Relaxed point defects in BaSiO3 (P212121)

Each is one defect in a periodic cell, named by the atoms that it adds and removes. Nearby atoms may have rearranged, and its site needn't be the most stable one. Unless it was free, the lattice is the bulk crystal's, which may come from another functional.

One interstitial Co atom (Ba16CoO48Si16, net moment 1 μB), relaxed in r2SCAN with the lattice free:
81
Lattice="-9.257 -5.6841 0.032 -9.2549 5.6803 -0.0291 -0.0012 -16.9789 -12.3843" pbc="T T T"
O -12.367 -18.531 -11.851
O -7.727 -18.442 -11.91
O -7.743 -12.855 -11.867
O -12.356 -12.836 -11.856
Si -10.737 -18.587 -11.505
Si -6.118 -18.576 -11.51
Si -10.723 -12.949 -11.494
Si -6.134 -12.923 -11.463
O -10.41 -14.508 -11.283
O -10.416 -20.13 -11.191
O -15.109 -14.357 -10.93
Ba -12.801 -15.815 -10.796
Ba -3.567 -15.782 -10.769
O -5.85 -14.358 -10.806
Ba -8.172 -10.127 -10.728
O -5.732 -17.378 -10.522
Ba -8.191 -15.899 -10.509
O -5.82 -11.701 -10.47
O -10.494 -17.522 -10.334
O -10.431 -11.925 -10.295
O -12.592 -14.87 -8.344
Ba -14.554 -13.086 -8.311
O -12.751 -9.253 -8.289
O -8.137 -14.575 -8.159
Ba -5.745 -13.094 -8.165
O -8.327 -9.361 -8.203
Ba -10.75 -7.426 -8.138
O -16.992 -11.454 -7.973
Co -8.064 -7.548 -7.956
Ba -10.258 -13.009 -7.879
O -3.65 -11.715 -7.337
Si -16.959 -10.061 -7.184
O -7.925 -11.794 -7.144
O -12.642 -11.748 -7.144
Si -3.173 -10.193 -7.14
Si -12.407 -10.167 -7.015
Si -7.772 -10.214 -6.95
O -10.813 -4.586 -6.794
O -10.8 -9.932 -6.656
O -15.411 -9.774 -6.692
O -6.188 -9.806 -6.708
O -3.836 -9.555 -5.752
O -8.487 -4.432 -5.77
O -13.114 -9.578 -5.631
O -8.48 -9.784 -5.511
Si -10.077 -4.11 -5.377
Si -10.112 -9.707 -5.158
Si -5.419 -9.672 -5.242
Si -5.46 -3.995 -5.22
O -10.255 -2.528 -5.178
O -10.398 -8.246 -4.579
O -5.749 -8.313 -4.464
O -5.815 -2.629 -4.467
Ba -8.004 -6.904 -4.439
Ba -3.373 -6.866 -4.429
Ba -12.652 -6.835 -4.397
Ba -8.008 -1.085 -4.368
O -14.892 -5.271 -4.331
O -5.698 -5.288 -4.309
O -1.185 -5.221 -4.177
O -10.451 -5.068 -4.151
O -12.676 -2.258 -2.058
O -3.379 -2.225 -2.055
Ba -15.146 -3.889 -1.995
Ba -5.899 -3.902 -1.971
O -8.231 -2.354 -2.032
O -17.422 -2.247 -2.033
Ba -10.488 1.785 -1.877
Ba -10.49 -3.979 -1.788
O -8.078 0.307 -1.551
O -8.061 -5.294 -1.231
O -12.878 0.366 -1.246
O -3.588 0.39 -1.22
Si -8.444 -1.151 -0.997
Si -13.078 -1.196 -0.932
Si -3.789 -1.176 -0.921
Si -17.679 -1.136 -0.91
O -5.404 -1.446 -0.614
O -10.051 -1.125 -0.55
O -14.675 -1.474 -0.539
O -0.789 -1.131 -0.514
